Relaxed structures from a DFT study of SiHOCH(CH3)2 adsorbed on Si-terminated C54-TiSi2(111)

They can include metastable forms and reference structures, such as a clean host or a free molecule. Learned potentials proposed many of the starting structures, and made any amorphous part.

A slab (C3H8OSi49Ti24), relaxed in rev-vdW-DF2 with the first 30 atoms held:
85
Lattice="11.8869 0 0 -3.2621 11.4608 0 0 0 25" pbc="T T F"
Si 0.07 2.651 6
Si 6.014 2.651 6
Si 2.945 6.471 6
Si 8.889 6.471 6
Si -0.123 10.292 6
Si 5.82 10.292 6
Si 3.042 1.896 6.934
Si 8.986 1.896 6.934
Si -0.026 5.716 6.934
Si 5.917 5.716 6.934
Si 2.849 9.536 6.934
Si 8.792 9.536 6.934
Ti 5.072 0.384 7.256
Ti 11.016 0.384 7.256
Ti 2.004 4.204 7.256
Ti 7.947 4.204 7.256
Ti -1.065 8.024 7.256
Ti 4.879 8.024 7.256
Ti -0.968 3.448 8.19
Ti 4.975 3.448 8.19
Ti 1.907 7.269 8.19
Ti 7.85 7.269 8.19
Ti -1.162 11.089 8.19
Ti 4.782 11.089 8.19
Si 1.062 1.936 8.512
Si 7.005 1.936 8.512
Si 3.937 5.757 8.512
Si 9.88 5.757 8.512
Si 0.868 9.577 8.512
Si 6.812 9.577 8.512
Si 9.923 1.233 9.439
Si 3.996 1.214 9.454
Si 0.924 5.03 9.457
Si 6.867 5.032 9.458
Si 3.791 8.846 9.453
Si -2.136 8.851 9.461
Si 2.919 3.457 9.729
Si 8.859 3.466 9.732
Si -0.143 7.276 9.74
Si 5.787 7.272 9.727
Si 2.731 11.098 9.73
Si 8.653 11.088 9.72
Si -0.05 2.692 10.53
Si 5.89 2.704 10.542
Si 2.813 6.516 10.544
Si 8.774 6.513 10.543
Si -0.215 10.352 10.525
Si 5.708 10.351 10.55
Ti 1.999 1.18 11.121
Ti 7.93 1.184 11.136
Ti -1.08 4.995 11.138
Ti 4.864 5.007 11.124
Ti 1.799 8.825 11.143
Ti 7.736 8.81 11.102
Ti 10.88 0.448 11.913
Ti 4.928 0.461 11.887
Ti 1.861 4.27 11.893
Ti 7.799 4.274 11.898
Ti -1.203 8.095 11.901
Ti 4.717 8.075 11.897
Si 9.741 2.745 12.236
Si 6.681 6.573 12.25
Si 3.804 2.756 12.27
Si 0.736 6.565 12.268
Si -2.349 10.385 12.257
Si 3.618 10.406 12.261
Si 0.196 2.627 12.88
Si 6.141 2.619 12.902
Si 3.073 6.421 12.908
Si 9.01 6.459 12.905
Si 5.925 10.156 12.895
Si -0.018 10.275 12.889
Si 7.822 11.001 14.271
H 9.98 2.124 14.845
H 8.241 9.678 14.841
H 8.115 0.614 15.471
O 10.775 0.379 15.661
C 10.018 1.599 15.82
C 8.599 1.241 16.235
H 7.998 2.155 16.357
H -0.127 2.706 16.474
C 10.743 2.476 16.824
H 10.203 3.424 16.961
H 8.604 0.691 17.188
H 10.815 1.968 17.797

A slab (C3H8OSi49Ti24), relaxed in rev-vdW-DF2 with the first 30 atoms held:
85
Lattice="11.8869 0 0 -3.2621 11.4608 0 0 0 25" pbc="T T F"
Si 0.07 2.651 6
Si 6.014 2.651 6
Si 2.945 6.471 6
Si 8.889 6.471 6
Si -0.123 10.292 6
Si 5.82 10.292 6
Si 3.042 1.896 6.934
Si 8.986 1.896 6.934
Si -0.026 5.716 6.934
Si 5.917 5.716 6.934
Si 2.849 9.536 6.934
Si 8.792 9.536 6.934
Ti 5.072 0.384 7.256
Ti 11.016 0.384 7.256
Ti 2.004 4.204 7.256
Ti 7.947 4.204 7.256
Ti -1.065 8.024 7.256
Ti 4.879 8.024 7.256
Ti -0.968 3.448 8.19
Ti 4.975 3.448 8.19
Ti 1.907 7.269 8.19
Ti 7.85 7.269 8.19
Ti -1.162 11.089 8.19
Ti 4.782 11.089 8.19
Si 1.062 1.936 8.512
Si 7.005 1.936 8.512
Si 3.937 5.757 8.512
Si 9.88 5.757 8.512
Si 0.868 9.577 8.512
Si 6.812 9.577 8.512
Si 3.791 8.872 9.442
Si 3.989 1.214 9.454
Si 9.937 1.212 9.46
Si 0.921 5.026 9.456
Si 6.871 5.026 9.456
Si -2.136 8.853 9.454
Si 2.91 3.45 9.728
Si 8.868 3.456 9.739
Si -0.141 7.275 9.735
Si 5.789 7.275 9.731
Si 2.719 11.102 9.72
Si 8.673 11.09 9.739
Si -0.057 2.697 10.543
Si 5.894 2.687 10.544
Si 2.82 6.524 10.533
Si 8.786 6.517 10.521
Si -0.248 10.34 10.541
Si 5.712 10.325 10.576
Ti 1.989 1.181 11.126
Ti 7.934 1.182 11.141
Ti -1.074 5.007 11.141
Ti 4.86 4.991 11.095
Ti 1.794 8.825 11.125
Ti 7.764 8.812 11.124
Ti 4.916 0.453 11.89
Ti 10.881 0.46 11.892
Ti 1.857 4.275 11.898
Ti 7.804 4.267 11.902
Ti -1.207 8.102 11.889
Ti 4.75 8.088 11.931
Si 3.608 10.406 12.213
Si 3.804 2.757 12.259
Si 9.756 2.756 12.268
Si 6.641 6.531 12.285
Si 0.744 6.581 12.269
Si -2.35 10.388 12.292
Si 0.207 2.618 12.904
Si 6.133 2.633 12.907
Si 3.087 6.43 12.88
Si 8.979 6.473 12.879
Si -0.005 10.261 12.899
Si 5.957 10.311 12.962
Si 5.753 8.171 14.262
H 2.996 8.572 14.726
H 7.127 8.096 14.855
O 4.85 8.302 15.642
H 3.782 10.748 15.626
C 3.44 8.609 15.741
H 2.917 6.55 16.168
C 3.293 10.02 16.291
H 2.229 10.289 16.368
C 2.783 7.549 16.609
H 1.705 7.745 16.699
H 3.751 10.096 17.288
H 3.228 7.547 17.615

A slab (C3H8OSi49Ti24), relaxed in rev-vdW-DF2 with the first 30 atoms held:
85
Lattice="11.8869 0 0 -3.2621 11.4608 0 0 0 25" pbc="T T F"
Si 0.07 2.651 6
Si 6.014 2.651 6
Si 2.945 6.471 6
Si 8.889 6.471 6
Si -0.123 10.292 6
Si 5.82 10.292 6
Si 3.042 1.896 6.934
Si 8.986 1.896 6.934
Si -0.026 5.716 6.934
Si 5.917 5.716 6.934
Si 2.849 9.536 6.934
Si 8.792 9.536 6.934
Ti 5.072 0.384 7.256
Ti 11.016 0.384 7.256
Ti 2.004 4.204 7.256
Ti 7.947 4.204 7.256
Ti -1.065 8.024 7.256
Ti 4.879 8.024 7.256
Ti -0.968 3.448 8.19
Ti 4.975 3.448 8.19
Ti 1.907 7.269 8.19
Ti 7.85 7.269 8.19
Ti -1.162 11.089 8.19
Ti 4.782 11.089 8.19
Si 1.062 1.936 8.512
Si 7.005 1.936 8.512
Si 3.937 5.757 8.512
Si 9.88 5.757 8.512
Si 0.868 9.577 8.512
Si 6.812 9.577 8.512
Si 3.786 8.873 9.439
Si 3.992 1.212 9.458
Si 9.937 1.21 9.457
Si 0.916 5.026 9.453
Si 6.877 5.031 9.461
Si -2.141 8.855 9.454
Si 2.912 3.452 9.727
Si 8.869 3.456 9.74
Si -0.143 7.278 9.731
Si 5.777 7.268 9.72
Si 2.722 11.106 9.732
Si 8.669 11.098 9.728
Si -0.061 2.696 10.544
Si 5.899 2.693 10.543
Si 2.832 6.53 10.549
Si 8.798 6.532 10.525
Si -0.247 10.345 10.541
Si 5.699 10.333 10.528
Ti 1.989 1.187 11.124
Ti 7.933 1.175 11.138
Ti -1.076 5.005 11.143
Ti 4.86 4.99 11.101
Ti 1.793 8.824 11.137
Ti 7.748 8.821 11.12
Ti 4.924 0.455 11.898
Ti 10.873 0.451 11.893
Ti 1.844 4.257 11.897
Ti 7.809 4.274 11.901
Ti -1.21 8.103 11.887
Ti 4.744 8.09 11.914
Si 3.603 10.386 12.24
Si 9.748 2.746 12.268
Si 3.806 2.754 12.251
Si 0.741 6.587 12.263
Si 6.663 6.564 12.259
Si -2.334 10.397 12.269
Si 0.199 2.603 12.908
Si 6.135 2.639 12.905
Si 3.047 6.347 12.895
Si 8.994 6.455 12.888
Si 0.003 10.261 12.901
Si 5.948 10.268 12.876
Si 4.968 7.162 14.265
H 5.332 5.815 14.815
H 4.209 9.886 14.962
H 2.139 8.555 15.273
O 4.737 8 15.67
C 4.096 9.276 15.88
C 2.613 9.05 16.135
H 2.104 10.012 16.295
H 5.875 10.111 16.788
H 2.468 8.42 17.025
C 4.811 9.972 17.025
H 4.364 10.96 17.206
H 4.732 9.375 17.946

A slab (C3H8OSi49Ti24), relaxed in rev-vdW-DF2 with the first 30 atoms held:
85
Lattice="11.8869 0 0 -3.2621 11.4608 0 0 0 25" pbc="T T F"
Si 0.07 2.651 6
Si 6.014 2.651 6
Si 2.945 6.471 6
Si 8.889 6.471 6
Si -0.123 10.292 6
Si 5.82 10.292 6
Si 3.042 1.896 6.934
Si 8.986 1.896 6.934
Si -0.026 5.716 6.934
Si 5.917 5.716 6.934
Si 2.849 9.536 6.934
Si 8.792 9.536 6.934
Ti 5.072 0.384 7.256
Ti 11.016 0.384 7.256
Ti 2.004 4.204 7.256
Ti 7.947 4.204 7.256
Ti -1.065 8.024 7.256
Ti 4.879 8.024 7.256
Ti -0.968 3.448 8.19
Ti 4.975 3.448 8.19
Ti 1.907 7.269 8.19
Ti 7.85 7.269 8.19
Ti -1.162 11.089 8.19
Ti 4.782 11.089 8.19
Si 1.062 1.936 8.512
Si 7.005 1.936 8.512
Si 3.937 5.757 8.512
Si 9.88 5.757 8.512
Si 0.868 9.577 8.512
Si 6.812 9.577 8.512
Si 0.916 5.052 9.442
Si 3.997 1.206 9.456
Si 9.933 1.206 9.456
Si 6.876 5.033 9.454
Si -2.148 8.855 9.454
Si 3.801 8.853 9.46
Si 2.913 3.454 9.731
Si 8.87 3.455 9.735
Si -0.155 7.282 9.72
Si 5.799 7.27 9.739
Si 2.732 11.097 9.739
Si 8.66 11.09 9.728
Si -0.055 2.704 10.533
Si 5.912 2.697 10.521
Si 8.765 6.52 10.541
Si -0.243 10.328 10.544
Si 5.693 10.338 10.543
Si 2.838 6.505 10.575
Ti 1.985 1.17 11.095
Ti 7.938 1.187 11.141
Ti -1.081 5.005 11.124
Ti 4.89 4.991 11.124
Ti 1.797 8.822 11.141
Ti 7.739 8.822 11.127
Ti 4.929 0.446 11.902
Ti 10.869 0.455 11.898
Ti 1.876 4.268 11.931
Ti 7.805 4.282 11.889
Ti -1.221 8.094 11.89
Ti 4.744 8.101 11.891
Si 0.732 6.586 12.213
Si 3.766 2.711 12.283
Si 9.757 2.762 12.268
Si 6.661 6.567 12.292
Si -2.333 10.398 12.259
Si 3.619 10.396 12.268
Si 0.213 2.61 12.882
Si 6.105 2.652 12.879
Si 9.006 6.441 12.899
Si -0.004 10.272 12.907
Si 5.957 10.259 12.904
Si 3.081 6.491 12.959
Si 2.887 4.35 14.259
H 0.131 4.757 14.733
H 4.263 4.282 14.846
O 1.987 4.48 15.641
H 0.957 6.942 15.585
C 0.582 4.81 15.743
H 0.032 2.768 16.219
C 0.461 6.234 16.265
H -0.599 6.521 16.342
C -0.083 3.779 16.639
H 10.729 3.994 16.735
H 0.925 6.32 17.259
H 0.371 3.792 17.641

A slab (C3H8OSi49Ti24), relaxed in rev-vdW-DF2 with the first 30 atoms held:
85
Lattice="11.8869 0 0 -3.2621 11.4608 0 0 0 25" pbc="T T F"
Si 0.07 2.651 6
Si 6.014 2.651 6
Si 2.945 6.471 6
Si 8.889 6.471 6
Si -0.123 10.292 6
Si 5.82 10.292 6
Si 3.042 1.896 6.934
Si 8.986 1.896 6.934
Si -0.026 5.716 6.934
Si 5.917 5.716 6.934
Si 2.849 9.536 6.934
Si 8.792 9.536 6.934
Ti 5.072 0.384 7.256
Ti 11.016 0.384 7.256
Ti 2.004 4.204 7.256
Ti 7.947 4.204 7.256
Ti -1.065 8.024 7.256
Ti 4.879 8.024 7.256
Ti -0.968 3.448 8.19
Ti 4.975 3.448 8.19
Ti 1.907 7.269 8.19
Ti 7.85 7.269 8.19
Ti -1.162 11.089 8.19
Ti 4.782 11.089 8.19
Si 1.062 1.936 8.512
Si 7.005 1.936 8.512
Si 3.937 5.757 8.512
Si 9.88 5.757 8.512
Si 0.868 9.577 8.512
Si 6.812 9.577 8.512
Si 9.923 1.232 9.44
Si 3.996 1.214 9.454
Si 0.924 5.031 9.457
Si 6.867 5.032 9.458
Si 3.791 8.846 9.454
Si -2.135 8.851 9.461
Si 2.919 3.458 9.728
Si 8.859 3.466 9.733
Si -0.143 7.276 9.74
Si 5.787 7.272 9.727
Si 2.732 11.099 9.731
Si 8.652 11.088 9.72
Si -0.051 2.692 10.528
Si 5.89 2.704 10.541
Si 2.814 6.516 10.544
Si 8.774 6.513 10.543
Si 5.707 10.35 10.548
Si -0.213 10.352 10.525
Ti 1.998 1.18 11.121
Ti 7.931 1.183 11.137
Ti -1.079 4.995 11.138
Ti 4.864 5.007 11.124
Ti 1.799 8.825 11.143
Ti 7.735 8.81 11.1
Ti 10.882 0.45 11.915
Ti 4.927 0.463 11.886
Ti 1.861 4.271 11.893
Ti 7.799 4.275 11.898
Ti -1.202 8.094 11.9
Ti 4.719 8.078 11.897
Si 9.74 2.745 12.243
Si 3.802 2.757 12.27
Si 0.736 6.566 12.267
Si 6.681 6.575 12.251
Si -2.349 10.383 12.259
Si 3.615 10.407 12.263
Si 0.197 2.629 12.876
Si 6.139 2.622 12.901
Si 3.075 6.423 12.907
Si 9.01 6.46 12.905
Si 5.921 10.171 12.894
Si -0.017 10.275 12.888
Si 7.854 10.963 14.261
H 8.193 9.603 14.796
H 10.539 2.275 15.045
H 8.382 1.049 15.15
O 10.92 0.329 15.678
C 10.331 1.624 15.918
C 8.825 1.47 16.066
H 8.358 2.45 16.248
H 8.589 0.804 16.909
H 0.2 2.305 16.985
C 11.003 2.216 17.145
H 10.598 3.216 17.353
H 10.829 1.576 18.022
